Relaxed structures from a DFT study of W(N(CH3)2) adsorbed on Si-terminated tetragonal WSi2(112)

They can include metastable forms and reference structures, such as a clean host or a free molecule. Learned potentials proposed many of the starting structures, and made any amorphous part.

A slab (C2H6NSi60W25), relaxed in rev-vdW-DF2 with the first 48 atoms held:
94
Lattice="12.8777 0 0 -3.2607 9.6582 0 0 0 25" pbc="T T F"
Si 3.079 3.092 6
Si 9.518 3.092 6
Si -0.154 6.311 6
Si 6.285 6.311 6
Si 3.051 9.531 6
Si 9.49 9.531 6
Si 5.51 2.3 6.67
Si 11.949 2.3 6.67
Si 2.276 5.519 6.67
Si 8.715 5.519 6.67
Si -0.957 8.739 6.67
Si 5.482 8.739 6.67
W 1.479 1.485 7.322
W 7.918 1.485 7.322
W 4.685 4.705 7.322
W 11.124 4.705 7.322
W 1.451 7.924 7.322
W 7.89 7.924 7.322
Si 3.887 0.671 7.973
Si 10.326 0.671 7.973
Si 0.654 3.89 7.973
Si 7.093 3.89 7.973
Si 3.86 7.109 7.973
Si 10.299 7.109 7.973
Si 3.085 3.098 8.643
Si 9.524 3.098 8.643
Si -0.148 6.317 8.643
Si 6.29 6.317 8.643
Si 3.057 9.537 8.643
Si 9.496 9.537 8.643
W 5.493 2.283 9.294
W 11.932 2.283 9.294
W 2.26 5.503 9.294
W 8.699 5.503 9.294
W -0.973 8.722 9.294
W 5.465 8.722 9.294
Si 1.462 1.468 9.946
Si 7.901 1.468 9.946
Si 4.668 4.688 9.946
Si 11.107 4.688 9.946
Si 1.435 7.907 9.946
Si 7.874 7.907 9.946
Si 3.893 0.676 10.616
Si 10.332 0.676 10.616
Si 0.66 3.896 10.616
Si 7.099 3.896 10.616
Si 3.866 7.115 10.616
Si 10.304 7.115 10.616
W -0.157 6.309 11.249
W 3.073 3.104 11.284
W 9.512 3.089 11.271
W 6.291 6.302 11.268
W 3.048 9.527 11.307
W 9.495 9.535 11.292
Si 5.488 2.296 11.889
Si 11.941 2.296 11.883
Si 2.277 5.506 11.887
Si 8.707 5.516 11.88
Si -0.969 8.734 11.885
Si 5.471 8.722 11.888
Si 1.435 7.904 12.541
Si 7.905 1.465 12.726
Si 11.093 4.668 12.743
Si 1.47 1.467 12.774
Si 4.665 4.689 12.786
Si 7.867 7.896 12.8
W 3.905 0.685 13.191
W 10.342 0.705 13.184
W 0.672 3.93 13.189
W 7.125 3.917 13.183
W 3.886 7.129 13.191
W 10.336 7.129 13.187
Si 3.094 3.078 13.9
Si 9.51 3.06 13.886
Si -0.182 6.283 13.889
Si 6.282 6.294 13.885
Si 9.484 9.527 13.899
Si 2.998 9.454 14.052
Si 5.669 2.256 14.38
Si 12.019 2.348 14.399
Si 8.883 5.47 14.391
Si 2.238 5.619 14.409
Si -0.86 8.705 14.408
Si 5.565 8.757 14.388
W 1.395 7.874 15.169
N 1.238 7.658 17.096
H 2.444 9.398 17.221
H 0.032 5.946 17.261
C 0.528 6.683 17.904
C 1.93 8.678 17.882
H -0.236 7.18 18.53
H 2.69 8.217 18.538
H 1.214 9.242 18.507
H 1.229 6.155 18.576

A slab (C2H6NSi60W25), relaxed in rev-vdW-DF2 with the first 48 atoms held:
94
Lattice="12.8777 0 0 -3.2607 9.6582 0 0 0 25" pbc="T T F"
Si 3.079 3.092 6
Si 9.518 3.092 6
Si -0.154 6.311 6
Si 6.285 6.311 6
Si 3.051 9.531 6
Si 9.49 9.531 6
Si 5.51 2.3 6.67
Si 11.949 2.3 6.67
Si 2.276 5.519 6.67
Si 8.715 5.519 6.67
Si -0.957 8.739 6.67
Si 5.482 8.739 6.67
W 1.479 1.485 7.322
W 7.918 1.485 7.322
W 4.685 4.705 7.322
W 11.124 4.705 7.322
W 1.451 7.924 7.322
W 7.89 7.924 7.322
Si 3.887 0.671 7.973
Si 10.326 0.671 7.973
Si 0.654 3.89 7.973
Si 7.093 3.89 7.973
Si 3.86 7.109 7.973
Si 10.299 7.109 7.973
Si 3.085 3.098 8.643
Si 9.524 3.098 8.643
Si -0.148 6.317 8.643
Si 6.29 6.317 8.643
Si 3.057 9.537 8.643
Si 9.496 9.537 8.643
W 5.493 2.283 9.294
W 11.932 2.283 9.294
W 2.26 5.503 9.294
W 8.699 5.503 9.294
W -0.973 8.722 9.294
W 5.465 8.722 9.294
Si 1.462 1.468 9.946
Si 7.901 1.468 9.946
Si 4.668 4.688 9.946
Si 11.107 4.688 9.946
Si 1.435 7.907 9.946
Si 7.874 7.907 9.946
Si 3.893 0.676 10.616
Si 10.332 0.676 10.616
Si 0.66 3.896 10.616
Si 7.099 3.896 10.616
Si 3.866 7.115 10.616
Si 10.304 7.115 10.616
W 6.282 6.309 11.249
W 3.074 3.089 11.271
W 9.512 3.104 11.284
W -0.148 6.302 11.268
W 3.056 9.535 11.292
W 9.487 9.527 11.307
Si 5.502 2.296 11.882
Si 11.928 2.296 11.889
Si 2.269 5.516 11.88
Si 8.715 5.506 11.887
Si -0.968 8.722 11.888
Si 5.47 8.735 11.884
Si 7.874 7.905 12.541
Si 1.466 1.466 12.726
Si 4.654 4.668 12.743
Si 7.909 1.467 12.774
Si 11.104 4.689 12.786
Si 1.428 7.896 12.8
W 3.903 0.705 13.184
W 10.344 0.686 13.19
W 0.685 3.917 13.183
W 7.111 3.929 13.188
W 3.898 7.129 13.187
W 10.324 7.129 13.191
Si 3.071 3.06 13.886
Si 9.532 3.079 13.9
Si -0.156 6.295 13.886
Si 6.258 6.282 13.889
Si 3.045 9.527 13.899
Si 9.436 9.454 14.052
Si 5.584 2.344 14.398
Si 12.105 2.259 14.379
Si 2.447 5.468 14.392
Si 8.679 5.617 14.41
Si 5.582 8.703 14.407
Si -0.875 8.756 14.388
W 7.836 7.873 15.17
N 7.666 7.673 17.098
H 8.988 9.326 17.227
H 6.349 6.044 17.259
C 6.896 6.743 17.904
C 8.427 8.64 17.886
H 6.17 7.287 18.535
H 9.153 8.125 18.54
H 7.751 9.248 18.515
H 7.562 6.165 18.57

A slab (C2H6NSi60W25), relaxed in rev-vdW-DF2 with the first 48 atoms held:
94
Lattice="12.8777 0 0 -3.2607 9.6582 0 0 0 25" pbc="T T F"
Si 3.079 3.092 6
Si 9.518 3.092 6
Si -0.154 6.311 6
Si 6.285 6.311 6
Si 3.051 9.531 6
Si 9.49 9.531 6
Si 5.51 2.3 6.67
Si 11.949 2.3 6.67
Si 2.276 5.519 6.67
Si 8.715 5.519 6.67
Si -0.957 8.739 6.67
Si 5.482 8.739 6.67
W 1.479 1.485 7.322
W 7.918 1.485 7.322
W 4.685 4.705 7.322
W 11.124 4.705 7.322
W 1.451 7.924 7.322
W 7.89 7.924 7.322
Si 3.887 0.671 7.973
Si 10.326 0.671 7.973
Si 0.654 3.89 7.973
Si 7.093 3.89 7.973
Si 3.86 7.109 7.973
Si 10.299 7.109 7.973
Si 3.085 3.098 8.643
Si 9.524 3.098 8.643
Si -0.148 6.317 8.643
Si 6.29 6.317 8.643
Si 3.057 9.537 8.643
Si 9.496 9.537 8.643
W 5.493 2.283 9.294
W 11.932 2.283 9.294
W 2.26 5.503 9.294
W 8.699 5.503 9.294
W -0.973 8.722 9.294
W 5.465 8.722 9.294
Si 1.462 1.468 9.946
Si 7.901 1.468 9.946
Si 4.668 4.688 9.946
Si 11.107 4.688 9.946
Si 1.435 7.907 9.946
Si 7.874 7.907 9.946
Si 3.893 0.676 10.616
Si 10.332 0.676 10.616
Si 0.66 3.896 10.616
Si 7.099 3.896 10.616
Si 3.866 7.115 10.616
Si 10.304 7.115 10.616
W 6.283 6.309 11.25
W 3.074 3.089 11.271
W 9.513 3.104 11.284
W -0.148 6.302 11.268
W 3.056 9.534 11.291
W 9.487 9.527 11.307
Si 5.502 2.296 11.882
Si 11.928 2.296 11.889
Si 2.269 5.516 11.88
Si 8.715 5.506 11.886
Si -0.967 8.721 11.888
Si 5.471 8.735 11.885
Si 7.873 7.906 12.541
Si 1.465 1.466 12.727
Si 4.654 4.668 12.744
Si 7.909 1.466 12.775
Si 11.104 4.689 12.783
Si 1.428 7.896 12.802
W 3.903 0.705 13.184
W 10.344 0.687 13.191
W 0.685 3.917 13.184
W 7.111 3.928 13.187
W 3.9 7.129 13.188
W 10.323 7.128 13.19
Si 3.071 3.06 13.885
Si 9.531 3.079 13.9
Si -0.157 6.296 13.886
Si 6.26 6.28 13.889
Si 3.045 9.526 13.899
Si 9.435 9.456 14.052
Si 5.585 2.342 14.397
Si 12.094 2.268 14.38
Si 2.445 5.47 14.392
Si 8.684 5.612 14.408
Si 5.588 8.698 14.407
Si -0.886 8.767 14.388
W 7.842 7.867 15.171
N 7.669 7.671 17.099
H 9.135 9.197 17.238
H 6.221 6.156 17.252
C 6.836 6.793 17.9
C 8.525 8.551 17.893
H 7.461 6.147 18.544
H 9.211 7.961 18.526
H 7.915 9.204 18.543
H 6.168 7.384 18.555

A slab (C2H6NSi60W25), relaxed in rev-vdW-DF2 with the first 48 atoms held:
94
Lattice="12.8777 0 0 -3.2607 9.6582 0 0 0 25" pbc="T T F"
Si 3.079 3.092 6
Si 9.518 3.092 6
Si -0.154 6.311 6
Si 6.285 6.311 6
Si 3.051 9.531 6
Si 9.49 9.531 6
Si 5.51 2.3 6.67
Si 11.949 2.3 6.67
Si 2.276 5.519 6.67
Si 8.715 5.519 6.67
Si -0.957 8.739 6.67
Si 5.482 8.739 6.67
W 1.479 1.485 7.322
W 7.918 1.485 7.322
W 4.685 4.705 7.322
W 11.124 4.705 7.322
W 1.451 7.924 7.322
W 7.89 7.924 7.322
Si 3.887 0.671 7.973
Si 10.326 0.671 7.973
Si 0.654 3.89 7.973
Si 7.093 3.89 7.973
Si 3.86 7.109 7.973
Si 10.299 7.109 7.973
Si 3.085 3.098 8.643
Si 9.524 3.098 8.643
Si -0.148 6.317 8.643
Si 6.29 6.317 8.643
Si 3.057 9.537 8.643
Si 9.496 9.537 8.643
W 5.493 2.283 9.294
W 11.932 2.283 9.294
W 2.26 5.503 9.294
W 8.699 5.503 9.294
W -0.973 8.722 9.294
W 5.465 8.722 9.294
Si 1.462 1.468 9.946
Si 7.901 1.468 9.946
Si 4.668 4.688 9.946
Si 11.107 4.688 9.946
Si 1.435 7.907 9.946
Si 7.874 7.907 9.946
Si 3.893 0.676 10.616
Si 10.332 0.676 10.616
Si 0.66 3.896 10.616
Si 7.099 3.896 10.616
Si 3.866 7.115 10.616
Si 10.304 7.115 10.616
W 3.049 9.528 11.249
W 3.084 3.095 11.292
W 9.514 3.088 11.307
W -0.16 6.308 11.271
W 6.279 6.323 11.284
W 9.497 9.521 11.268
Si 5.498 2.296 11.885
Si 11.938 2.283 11.888
Si 2.269 5.515 11.882
Si 8.695 5.515 11.889
Si -0.964 8.735 11.88
Si 5.482 8.725 11.887
Si 7.901 1.466 12.541
Si 11.111 4.685 12.726
Si 1.421 7.887 12.743
Si 1.456 1.457 12.801
Si 4.676 4.686 12.775
Si 7.871 7.908 12.785
W 3.926 0.69 13.188
W 10.352 0.689 13.19
W 0.67 3.924 13.184
W 7.111 3.906 13.191
W 3.878 7.148 13.188
W 10.33 7.136 13.184
Si 3.073 3.088 13.899
Si -0.162 6.279 13.886
Si 6.299 6.298 13.9
Si 3.026 9.5 13.889
Si 9.488 9.514 13.886
Si 9.464 3.015 14.051
Si 5.613 2.261 14.408
Si 12.027 2.321 14.388
Si 8.869 5.481 14.38
Si 2.352 5.562 14.398
Si -0.787 8.688 14.392
Si 5.449 8.833 14.409
W 7.868 1.431 15.171
N 7.704 1.232 17.099
H 9.09 2.831 17.23
H 3.065 9.311 17.26
C 6.909 0.323 17.905
C 8.512 2.159 17.888
H 9.227 1.608 18.525
H 7.869 2.785 18.533
H 6.213 0.888 18.552
H 4.3 9.371 18.556

A slab (C2H6NSi60W25), relaxed in rev-vdW-DF2 with the first 48 atoms held:
94
Lattice="12.8777 0 0 -3.2607 9.6582 0 0 0 25" pbc="T T F"
Si 3.079 3.092 6
Si 9.518 3.092 6
Si -0.154 6.311 6
Si 6.285 6.311 6
Si 3.051 9.531 6
Si 9.49 9.531 6
Si 5.51 2.3 6.67
Si 11.949 2.3 6.67
Si 2.276 5.519 6.67
Si 8.715 5.519 6.67
Si -0.957 8.739 6.67
Si 5.482 8.739 6.67
W 1.479 1.485 7.322
W 7.918 1.485 7.322
W 4.685 4.705 7.322
W 11.124 4.705 7.322
W 1.451 7.924 7.322
W 7.89 7.924 7.322
Si 3.887 0.671 7.973
Si 10.326 0.671 7.973
Si 0.654 3.89 7.973
Si 7.093 3.89 7.973
Si 3.86 7.109 7.973
Si 10.299 7.109 7.973
Si 3.085 3.098 8.643
Si 9.524 3.098 8.643
Si -0.148 6.317 8.643
Si 6.29 6.317 8.643
Si 3.057 9.537 8.643
Si 9.496 9.537 8.643
W 5.493 2.283 9.294
W 11.932 2.283 9.294
W 2.26 5.503 9.294
W 8.699 5.503 9.294
W -0.973 8.722 9.294
W 5.465 8.722 9.294
Si 1.462 1.468 9.946
Si 7.901 1.468 9.946
Si 4.668 4.688 9.946
Si 11.107 4.688 9.946
Si 1.435 7.907 9.946
Si 7.874 7.907 9.946
Si 3.893 0.676 10.616
Si 10.332 0.676 10.616
Si 0.66 3.896 10.616
Si 7.099 3.896 10.616
Si 3.866 7.115 10.616
Si 10.304 7.115 10.616
W 9.518 3.088 11.246
W 3.086 3.083 11.264
W -0.161 6.307 11.308
W 6.289 6.316 11.291
W 3.048 9.529 11.271
W 9.484 9.541 11.267
Si 5.499 2.299 11.877
Si 11.959 2.28 11.911
Si 2.268 5.501 11.885
Si 8.708 5.516 11.873
Si -0.98 8.745 11.888
Si 5.477 8.741 11.884
Si 11.121 4.681 12.551
Si 7.894 1.453 12.749
Si 1.443 7.907 12.727
Si 1.446 1.455 12.817
Si 4.658 4.673 12.785
Si 7.877 7.895 12.776
W 3.919 0.696 13.182
W 10.351 0.699 13.188
W 0.705 3.9 13.192
W 7.112 3.92 13.183
W 3.877 7.147 13.176
W 10.308 7.126 13.197
Si 9.509 3.082 13.835
Si 3.082 3.066 13.879
Si 6.256 6.283 13.907
Si 3.052 9.494 13.888
Si 9.49 9.503 13.88
Si -0.157 6.232 14.007
Si 5.693 2.237 14.379
Si 2.399 5.519 14.386
Si -0.808 8.693 14.371
Si 5.608 8.733 14.398
Si 11.904 2.408 14.503
Si 8.768 5.499 14.472
W 11.067 4.675 15.007
N 9.272 5.284 16.254
H 8.44 3.339 16.448
H 9.86 7.312 16.444
C 8.625 4.23 17.061
C 9.424 6.513 17.058
H 8.442 6.848 17.437
H 7.656 4.589 17.452
H 9.273 3.955 17.909
H 10.085 6.319 17.92
